Relaxed surfaces of HfTePo4 (Cmcm)

Miller indices refer to the conventional cell with roughly a = 4.1 Å, b = 14.8 Å, c = 14.3 Å. A slab's termination, or an adsorbate's site, needn't be the most stable one. Unless it was free, the lattice is the bulk crystal's, which may come from another functional.

A (010) slab with COH3 added as an adsorbate (CH3Hf8OPo32Te8), relaxed in RPBE with the first 24 atoms held:
53
Lattice="8.178 0 0 0 14.3816 0 0 0 27.8923" pbc="T T F"
Po 0 2.111 5.027
Po 4.089 2.111 5.027
Po 0 5.08 5.027
Po 4.089 5.08 5.027
Te 2.044 10.786 6.598
Te 6.133 10.786 6.598
Hf 2.044 3.595 6.769
Hf 6.133 3.595 6.769
Po 0 8.162 7.153
Po 4.089 8.162 7.153
Po 0 13.41 7.153
Po 4.089 13.41 7.153
Po 2.044 0.972 8.436
Po 6.133 0.972 8.436
Po 2.044 6.219 8.436
Po 6.133 6.219 8.436
Hf 0 10.786 8.819
Hf 4.089 10.786 8.819
Te 0 3.595 8.991
Te 4.089 3.595 8.991
Po 2.044 9.302 10.56
Po 6.133 9.302 10.56
Po 2.044 12.271 10.56
Po 6.133 12.271 10.56
Po 2.044 2.08 14.746
Po 6.133 2.091 14.752
Po 2.044 5.089 14.8
Po 6.133 5.091 14.799
Hf -0.001 3.557 16.472
Hf 4.09 3.557 16.472
Te 4.106 10.628 16.774
Te 8.161 10.628 16.774
Po 2.044 13.323 16.846
Po 6.133 13.285 16.913
Po 2.044 8.012 17.083
Po 6.133 8.118 17.388
Po 0.006 0.892 18.085
Po 4.083 0.892 18.085
Po 0.012 6.034 18.313
Po 4.077 6.034 18.313
Te 2.044 3.421 18.714
Te 6.133 3.432 18.727
Hf 2.044 10.687 18.906
Hf 6.133 10.871 18.994
O 2.044 9.331 20.324
Po 0.049 12.58 20.367
Po 4.04 12.58 20.367
H 1.153 7.482 20.665
H 2.936 7.482 20.665
C 2.044 8.055 20.957
Po 4.708 9.778 21.58
Po 7.559 9.778 21.58
H 2.044 8.174 22.053

A (010) slab with COH3 added as an adsorbate (CH3Hf8OPo32Te8), relaxed in RPBE with the first 24 atoms held:
53
Lattice="8.178 0 0 0 14.3816 0 0 0 27.8923" pbc="T T F"
Po 0 2.111 5.027
Po 4.089 2.111 5.027
Po 0 5.08 5.027
Po 4.089 5.08 5.027
Te 2.044 10.786 6.598
Te 6.133 10.786 6.598
Hf 2.044 3.595 6.769
Hf 6.133 3.595 6.769
Po 0 8.162 7.153
Po 4.089 8.162 7.153
Po 0 13.41 7.153
Po 4.089 13.41 7.153
Po 2.044 0.972 8.436
Po 6.133 0.972 8.436
Po 2.044 6.219 8.436
Po 6.133 6.219 8.436
Hf 0 10.786 8.819
Hf 4.089 10.786 8.819
Te 0 3.595 8.991
Te 4.089 3.595 8.991
Po 2.044 9.302 10.56
Po 6.133 9.302 10.56
Po 2.044 12.271 10.56
Po 6.133 12.271 10.56
Po 2.035 2.001 14.748
Po 6.125 1.984 14.753
Po 2.035 4.988 14.771
Po 6.125 5.012 14.776
Hf 4.091 3.483 16.459
Hf 8.158 3.483 16.461
Te 0.047 10.686 16.547
Te 4.023 10.686 16.544
Po 6.125 8.006 16.861
Po 6.126 13.324 16.883
Po 2.035 8.089 16.996
Po 2.037 13.213 17.193
Po 4.114 0.895 18.206
Po 8.137 0.894 18.207
Po 4.084 6.097 18.186
Po 8.165 6.099 18.189
Hf 6.121 10.648 18.611
Te 2.036 3.494 18.693
Te 6.124 3.513 18.701
Hf 2.041 10.604 19.036
Po 4.245 9.043 20.338
Po 8.004 9.054 20.343
Po 4.701 12.468 20.612
Po 7.558 12.453 20.615
O 2.041 11.538 20.814
C 2.045 11.327 22.234
H 1.148 10.765 22.535
H 2.938 10.756 22.529
H 2.052 12.299 22.75
